Relaxed surfaces of NbHf5Sc2N8 (I4/mmm)

Miller indices refer to the conventional cell with roughly a = 6.4 Å, c = 9.0 Å. A slab's termination, or an adsorbate's site, needn't be the most stable one. Unless it was free, the lattice is the bulk crystal's, which may come from another functional.

A (001) slab (10 Hf, 16 N, 2 Nb and 4 Sc atoms), relaxed in r2SCAN with the first 16 atoms held:
32
Lattice="6.367 0 0 0 6.367 0 0 0 21.784" pbc="T T F"
N 3.184 0 9.749
Hf 1.592 1.592 9.749
Hf 4.775 1.592 9.749
N 0 3.184 9.749
N 3.184 3.184 9.71
Hf 1.592 4.775 9.749
Hf 4.775 4.775 9.749
N 0 0 9.787
Hf 0 0 11.997
Sc 3.184 0 11.997
N 1.569 1.569 11.997
N 4.799 1.569 11.997
Sc 0 3.184 11.997
Nb 3.184 3.184 11.997
N 1.569 4.799 11.997
N 4.799 4.799 11.997
Sc 3.184 0 7.534
N 1.615 1.615 7.496
N 4.752 1.615 7.496
Sc 0 3.184 7.534
N 1.615 4.752 7.496
N 4.752 4.752 7.496
Hf 3.184 3.184 7.563
Nb 0 0 7.683
Hf 1.633 1.633 14.114
Hf 4.734 1.633 14.114
Hf 1.633 4.734 14.114
Hf 4.734 4.734 14.114
N 0 0 14.232
N 3.184 0 14.295
N 0 3.184 14.295
N 3.184 3.184 14.419

A (001) slab (10 Hf, 16 N, 2 Nb and 4 Sc atoms), relaxed in r2SCAN with the first 16 atoms held:
32
Lattice="6.367 0 0 0 6.367 0 0 0 21.784" pbc="T T F"
N 1.615 1.615 6.246
N 4.752 1.615 6.246
N 1.615 4.752 6.246
N 4.752 4.752 6.246
Sc 3.184 0 6.284
Sc 0 3.184 6.284
Hf 3.184 3.184 6.313
Nb 0 0 6.433
N 0 0 8.537
N 3.184 0 8.499
Hf 1.592 1.592 8.499
Hf 4.775 1.592 8.499
N 0 3.184 8.499
N 3.184 3.184 8.46
Hf 1.592 4.775 8.499
Hf 4.775 4.775 8.499
Hf 0 0 10.683
Sc 3.184 0 10.737
Sc 0 3.184 10.737
N 1.572 1.572 10.779
N 4.795 1.572 10.779
N 1.572 4.795 10.779
N 4.795 4.795 10.779
Nb 3.184 3.184 10.933
Hf 1.633 1.633 12.895
Hf 4.734 1.633 12.895
Hf 1.633 4.734 12.895
Hf 4.734 4.734 12.895
N 0 0 12.978
N 3.184 0 13.057
N 0 3.184 13.057
N 3.184 3.184 13.286

A (001) slab (10 Hf, 16 N, 2 Nb and 4 Sc atoms), relaxed in r2SCAN with the first 16 atoms held:
32
Lattice="6.367 0 0 0 6.367 0 0 0 21.784" pbc="T T F"
N 3.184 3.184 6.115
N 3.184 0 6.239
N 0 3.184 6.239
N 0 0 6.302
Hf 1.633 1.633 6.42
Hf 4.734 1.633 6.42
Hf 1.633 4.734 6.42
Hf 4.734 4.734 6.42
Hf 0 0 8.537
Sc 3.184 0 8.537
N 1.569 1.569 8.537
N 4.799 1.569 8.537
Sc 0 3.184 8.537
Nb 3.184 3.184 8.537
N 1.569 4.799 8.537
N 4.799 4.799 8.537
N 0 0 10.67
N 3.184 0 10.843
Hf 1.557 1.557 10.817
Hf 4.81 1.557 10.817
N 0 3.184 10.843
Hf 1.557 4.81 10.817
Hf 4.81 4.81 10.817
N 3.184 3.184 10.894
Nb 0 0 12.841
Sc 3.184 0 13.033
Sc 0 3.184 13.033
Hf 3.184 3.184 12.992
N 1.617 1.617 13.06
N 4.75 1.617 13.06
N 1.617 4.75 13.06
N 4.75 4.75 13.06

A (001) slab with CO added as an adsorbate (1 C, 10 Hf, 16 N, 2 Nb, 1 O and 4 Sc atoms), relaxed in r2SCAN with the first 16 atoms held:
34
Lattice="6.367 0 0 0 6.367 0 0 0 21.784" pbc="T T F"
N 3.184 3.184 6.115
N 3.184 0 6.239
N 0 3.184 6.239
N 0 0 6.302
Hf 1.633 1.633 6.42
Hf 4.734 1.633 6.42
Hf 1.633 4.734 6.42
Hf 4.734 4.734 6.42
Hf 0 0 8.537
Sc 3.184 0 8.537
N 1.569 1.569 8.537
N 4.799 1.569 8.537
Sc 0 3.184 8.537
Nb 3.184 3.184 8.537
N 1.569 4.799 8.537
N 4.799 4.799 8.537
N 0 0 10.703
Hf 1.565 1.565 10.816
Hf 4.802 1.565 10.816
Hf 1.566 4.801 10.816
Hf 4.801 4.801 10.816
N 3.184 0 10.864
N 0 3.184 10.864
N 3.184 3.183 10.871
Nb 0 0.001 13.008
N 1.64 1.64 13.011
N 4.727 1.64 13.011
Hf 3.184 3.183 12.978
N 1.64 4.728 13.011
N 4.727 4.728 13.011
Sc 3.184 0 13.07
Sc 0 3.184 13.07
C 0 0.006 15.075
O 0 0.01 16.235
